Relaxed point defects in Ga2ZnGeN4 (Pmn21)

Each is one defect in a periodic cell, named by the atoms that it adds and removes. Nearby atoms may have rearranged, and its site needn't be the most stable one. Unless it was free, the lattice is the bulk crystal's, which may come from another functional.

Ga in place of one Ge atom (Ga41Ge19N80Zn20, charge -1), relaxed in r2SCAN+rVV10:
160
Lattice="12.7603 0 0 6.3802 -5.4665 -10.3505 6.3802 10.933 -5.1752" pbc="T T T"
N 15.95 4.457 -13.652
N 22.332 4.457 -13.652
N 11.244 1.807 -13.582
N 14.278 1.808 -13.581
N 17.633 1.825 -13.583
N 20.651 1.823 -13.583
N 12.76 4.567 -13.514
N 19.141 4.623 -13.494
Ge 12.761 0.934 -12.937
Zn 15.955 0.899 -12.936
Ge 19.141 0.937 -12.935
Zn 22.33 0.895 -12.936
Ga 11.189 3.652 -12.946
Ga 14.332 3.654 -12.946
Ga 17.546 3.655 -12.94
Ga 20.736 3.653 -12.94
Ga 12.761 6.395 -12.932
Zn 15.929 6.376 -12.946
Ge 19.141 6.407 -12.938
Zn 22.353 6.375 -12.944
N 12.761 1.005 -11.065
N 19.141 1.007 -11.065
N 19.14 6.474 -11.066
N 8.063 -1.818 -11.004
N 11.077 -1.824 -10.995
N 14.443 -1.824 -10.995
N 17.458 -1.818 -11.004
N 11.077 3.639 -10.995
N 14.445 3.639 -10.996
N 17.463 3.645 -10.997
N 20.819 3.644 -10.997
N 12.76 6.467 -11.009
N 9.57 0.848 -10.907
N 15.952 0.849 -10.907
N 9.567 6.312 -10.904
N 15.95 6.311 -10.905
Zn 12.76 -0.899 -10.355
Zn 19.14 -0.902 -10.35
Ga 11.162 1.822 -10.352
Ga 14.36 1.821 -10.352
Ga 17.542 1.82 -10.35
Ga 20.74 1.82 -10.35
Ge 9.573 4.532 -10.352
Ge 15.948 4.532 -10.353
Zn 12.762 4.586 -10.359
Zn 19.141 4.573 -10.353
Ga 11.177 7.275 -10.351
Ga 14.342 7.275 -10.35
Ga 17.536 7.279 -10.353
Ga 20.742 7.28 -10.353
Ga 11.157 -3.653 -10.348
Ga 14.365 -3.653 -10.348
Ga 7.979 -3.646 -10.328
Ga 17.543 -3.645 -10.328
Ge 9.568 -0.933 -10.345
Ge 15.953 -0.933 -10.345
N 9.575 -0.987 -8.475
N 15.944 -0.986 -8.476
N 9.572 4.461 -8.477
N 15.953 4.461 -8.477
N 7.928 -3.618 -8.424
N 11.254 -3.642 -8.409
N 14.268 -3.642 -8.409
N 17.592 -3.618 -8.424
N 7.887 1.828 -8.408
N 11.252 1.827 -8.408
N 14.268 1.828 -8.408
N 17.633 1.828 -8.408
N 11.246 7.295 -8.395
N 14.277 7.295 -8.394
N 17.632 7.291 -8.409
N 20.65 7.292 -8.409
N 6.379 -0.841 -8.32
N 12.76 -0.844 -8.323
N 12.763 4.621 -8.31
N 19.143 4.625 -8.319
Ga 7.973 -1.834 -7.77
Ga 11.165 -1.816 -7.766
Ga 14.355 -1.816 -7.767
Ga 17.546 -1.834 -7.77
Ge 6.38 0.933 -7.761
Zn 9.569 0.904 -7.765
Ge 12.76 0.937 -7.763
Zn 15.95 0.904 -7.765
Ga 7.974 3.652 -7.764
Ga 11.174 3.653 -7.763
Ga 14.352 3.653 -7.763
Ga 17.552 3.652 -7.765
Zn 9.572 6.367 -7.764
Ge 12.761 6.407 -7.762
Zn 15.952 6.366 -7.764
Ge 19.142 6.407 -7.76
Ga 7.971 9.118 -7.762
Ga 11.165 9.117 -7.758
Ga 14.352 9.118 -7.758
Ga 17.546 9.118 -7.762
N 6.38 1.003 -5.889
N 12.76 1.002 -5.892
N 6.379 6.469 -5.888
N 12.76 6.468 -5.885
N 4.697 -1.823 -5.82
N 8.062 -1.823 -5.82
N 11.078 -1.826 -5.822
N 14.439 -1.825 -5.823
N 8.061 3.641 -5.821
N 11.078 3.638 -5.819
N 14.443 3.637 -5.819
N 17.461 3.64 -5.822
N 8.064 9.105 -5.827
N 11.08 9.109 -5.816
N 14.44 9.109 -5.817
N 17.455 9.104 -5.826
N 9.57 0.845 -5.733
N 15.949 0.845 -5.733
N 9.568 6.309 -5.731
N 15.95 6.308 -5.731
Zn 6.38 -0.91 -5.181
Ge 9.566 -0.941 -5.175
Zn 12.759 -0.905 -5.178
Ge 15.952 -0.941 -5.176
Ga 4.781 1.812 -5.176
Ga 7.979 1.813 -5.176
Ga 11.162 1.811 -5.174
Ga 14.358 1.811 -5.174
Ge 9.571 4.529 -5.172
Ge 15.952 4.528 -5.172
Zn 6.381 4.565 -5.172
Zn 12.761 4.564 -5.177
Ga 7.977 7.285 -5.17
Ga 11.16 7.282 -5.175
Ga 14.358 7.283 -5.175
Ga 17.54 7.284 -5.17
Zn 6.38 10.036 -5.157
Ge 9.568 9.999 -5.171
Zn 12.761 10.034 -5.174
Ge 15.953 9.999 -5.171
N 3.189 -1.003 -3.304
N 9.569 -1.003 -3.304
N 9.57 4.459 -3.303
N 15.95 4.457 -3.303
N 4.87 1.823 -3.235
N 7.887 1.824 -3.235
N 11.252 1.825 -3.236
N 14.266 1.824 -3.236
N 6.379 -0.845 -3.144
N 12.758 -0.845 -3.148
N 6.379 4.615 -3.142
N 12.76 4.622 -3.147
Zn 3.185 0.9 -2.591
Ge 6.379 0.935 -2.585
Zn 9.57 0.901 -2.591
Ge 12.758 0.936 -2.578
Ga 4.787 3.648 -2.585
Ga 7.972 3.649 -2.585
Ga 11.168 3.649 -2.587
Ga 14.35 3.648 -2.586
N 6.38 1.007 -0.715
N 12.76 1.008 -0.716
N 3.191 0.842 -0.569
N 9.569 0.843 -0.568
